Relaxed surfaces of Cs2NaBiCl6 (Fm-3m)

Miller indices refer to the conventional cell with roughly a = 10.8 Å. A slab's termination, or an adsorbate's site, needn't be the most stable one. Unless it was free, the lattice is the bulk crystal's, which may come from another functional.

A (110) slab (3 Bi, 18 Cl, 6 Cs and 3 Na atoms), relaxed in r2SCAN+rVV10:
30
Lattice="7.6139 0 0 0 10.7677 0 0 0 27.7985" pbc="T T F"
Cl 1.796 0 8.258
Cl 5.818 0 8.258
Bi 3.807 0 9.882
Cl 3.807 2.741 10.049
Cl 3.807 8.027 10.049
Na 3.807 5.384 10.179
Cs 0 2.355 10.299
Cs 0 8.412 10.299
Cl 1.839 5.384 11.931
Cl 5.775 5.384 11.931
Cl 1.945 0 12.031
Cl 5.669 0 12.031
Na 0 0 13.899
Cs 3.807 2.526 13.899
Cl 0 2.702 13.899
Bi 0 5.384 13.899
Cl 0 8.066 13.899
Cs 3.807 8.241 13.899
Cl 1.945 0 15.768
Cl 5.669 0 15.768
Cl 1.839 5.384 15.868
Cl 5.775 5.384 15.868
Cs 0 2.355 17.499
Cs 0 8.412 17.499
Na 3.807 5.384 17.62
Cl 3.807 2.741 17.75
Cl 3.807 8.027 17.75
Bi 3.807 0 17.917
Cl 1.796 0 19.541
Cl 5.818 0 19.541

A (110) slab (3 Bi, 18 Cl, 6 Cs and 3 Na atoms), relaxed in r2SCAN+rVV10 with the first 10 atoms held:
30
Lattice="7.6139 0 0 0 10.7677 0 0 0 25.8985" pbc="T T F"
Cl 1.905 0 11.999
Cl 5.709 0 11.999
Cl 1.902 5.384 11.997
Cl 5.712 5.384 11.997
Bi 3.807 0 13.902
Cs 0 2.692 13.902
Cl 3.807 2.69 13.902
Na 3.807 5.384 13.902
Cs 0 8.076 13.902
Cl 3.807 8.077 13.902
Cl 1.949 5.384 8.196
Cl 5.664 5.384 8.196
Cl 2.528 0 8.343
Cl 5.086 0 8.343
Na 0 0 9.522
Cs 3.807 2.897 9.885
Bi 0 5.384 9.863
Cs 3.807 7.871 9.885
Cl 0 2.656 10.302
Cl 0 8.112 10.302
Cl 1.996 0 16.148
Cl 5.618 0 16.148
Cl 1.707 5.384 16.1
Cl 5.907 5.384 16.1
Cs 3.807 2.779 17.263
Cs 3.807 7.988 17.263
Na 0 0 17.769
Bi 0 5.384 18.254
Cl 0 2.657 18.403
Cl 0 8.11 18.403

A (111) slab (6 Bi, 36 Cl, 12 Cs and 6 Na atoms), relaxed in r2SCAN+rVV10 with the first 38 atoms held:
60
Lattice="7.6139 0 0 0 13.1876 0 0 0 35.0301" pbc="T T F"
Cs 0 0 12.853
Cl 3.807 0.001 12.852
Cl 1.905 3.296 12.852
Cl 5.709 3.296 12.852
Cl 0 6.595 12.852
Cs 3.807 6.594 12.853
Cl 1.902 9.89 12.852
Cl 5.712 9.89 12.852
Na 0 4.396 14.407
Na 3.807 10.99 14.407
Cl 0 2.197 15.962
Cs 3.807 2.198 15.961
Cl 1.905 5.496 15.962
Cl 5.709 5.496 15.962
Cs 0 8.792 15.961
Cl 3.807 8.79 15.962
Cl 1.902 12.089 15.962
Cl 5.712 12.089 15.962
Bi 0 0 17.515
Bi 3.807 6.594 17.515
Cl 1.902 1.098 19.068
Cl 5.712 1.098 19.068
Cs 0 4.396 19.069
Cl 3.807 4.397 19.068
Cl 1.905 7.692 19.068
Cl 5.709 7.692 19.068
Cl 0 10.991 19.068
Cs 3.807 10.99 19.069
Na 3.807 2.198 20.623
Na 0 8.792 20.623
Cs 0 0 22.178
Cl 1.902 3.298 22.179
Cl 5.712 3.298 22.179
Cl 0 6.592 22.179
Cs 3.807 6.594 22.178
Cl 1.905 9.891 22.179
Cl 5.709 9.891 22.179
Cl 3.807 13.186 22.179
Na 0 0.008 8.393
Cl 0 10.922 9.535
Cl 1.907 1.209 9.598
Cl 5.707 1.209 9.598
Cl 1.93 7.606 9.818
Cl 5.684 7.606 9.818
Cl 3.807 4.485 9.876
Cs 0 4.507 10.037
Cs 3.807 10.791 10.141
Bi 3.807 2.284 11.241
Bi 0 8.709 11.202
Bi 0 4.479 23.828
Bi 3.807 10.904 23.789
Cs 3.807 2.397 24.889
Cs 0 8.68 24.993
Cl 1.93 5.581 25.212
Cl 5.684 5.581 25.212
Cl 3.807 8.702 25.154
Cl 1.907 11.979 25.432
Cl 5.707 11.979 25.432
Cl 0 2.266 25.495
Na 0 13.179 26.637

A (100) slab (3 Bi, 18 Cl, 6 Cs and 3 Na atoms), relaxed in r2SCAN+rVV10:
30
Lattice="7.6139 0 0 0 7.6139 0 0 0 32.5315" pbc="T T F"
Cl 0 0 8.106
Cs 3.807 0 8.602
Bi 0 0 10.75
Cl 1.955 1.876 10.852
Cl 5.659 1.876 10.852
Cl 1.955 5.738 10.852
Cl 5.659 5.738 10.852
Na 3.807 3.807 10.973
Cl 0 0 13.512
Cs 0 3.807 13.543
Cs 3.807 0 13.604
Cl 3.807 3.807 13.586
Na 0 0 16.266
Cl 1.902 1.91 16.266
Cl 5.712 1.91 16.266
Bi 3.807 3.807 16.266
Cl 1.902 5.704 16.266
Cl 5.712 5.704 16.266
Cs 3.807 0 18.927
Cl 3.807 3.807 18.946
Cl 0 0 19.02
Cs 0 3.807 18.988
Na 3.807 3.807 21.558
Cl 1.955 1.876 21.68
Cl 5.659 1.876 21.68
Cl 1.955 5.738 21.68
Cl 5.659 5.738 21.68
Bi 0 0 21.781
Cs 3.807 0 23.929
Cl 0 0 24.426

A (210) slab (5 Bi, 30 Cl, 10 Cs and 5 Na atoms), relaxed in r2SCAN+rVV10 with the first 14 atoms held:
50
Lattice="10.7677 0 0 -5.3838 12.0386 0 0 0 28.4186" pbc="T T F"
Cl 0 2.409 13.006
Cl 5.384 2.406 13.005
Cs -2.692 8.427 13.005
Cs 2.692 8.427 13.005
Bi 0 4.815 14.209
Cl 2.69 4.815 14.209
Na 5.384 4.815 14.209
Cl 8.077 4.815 14.209
Cl 0 10.835 14.208
Cl 5.384 10.834 14.211
Cs 2.692 1.204 15.413
Cs 8.076 1.204 15.413
Cl 0 7.222 15.412
Cl 5.384 7.225 15.414
Cl 5.297 4.597 8.435
Cs 2.884 11.071 8.713
Cl 2.672 7.284 8.981
Bi 5.362 6.999 9.334
Cl 5.582 1.166 9.406
Cl -0.271 1.487 9.383
Na -0.029 7.236 9.472
Cl -2.722 6.856 9.63
Cs 2.605 3.234 10.547
Cl 0.175 9.568 10.636
Cl 5.298 9.434 10.652
Cs 8.043 3.424 10.763
Na 0.033 0.008 11.599
Cl 5.067 6.03 11.645
Cl 0.154 5.865 11.718
Bi -0.006 12.012 11.79
Cl -2.682 12.006 11.938
Cl 2.697 12.007 12.02
Cl 2.687 9.662 16.399
Cl -2.702 9.664 16.48
Bi 5.39 9.658 16.629
Cl -0.154 3.766 16.701
Cl 5.701 3.601 16.773
Na -0.033 9.623 16.82
Cs 2.725 6.207 17.656
Cl 10.593 0.063 17.782
Cl 5.47 0.197 17.767
Cs -2.605 6.397 17.871
Cl 2.722 2.775 18.788
Na 0.029 2.394 18.946
Cl 0.271 8.144 19.036
Cl 5.185 8.465 19.013
Bi 5.405 2.632 19.085
Cl 8.096 2.347 19.438
Cs 2.5 10.598 19.705
Cl 5.47 5.034 19.983
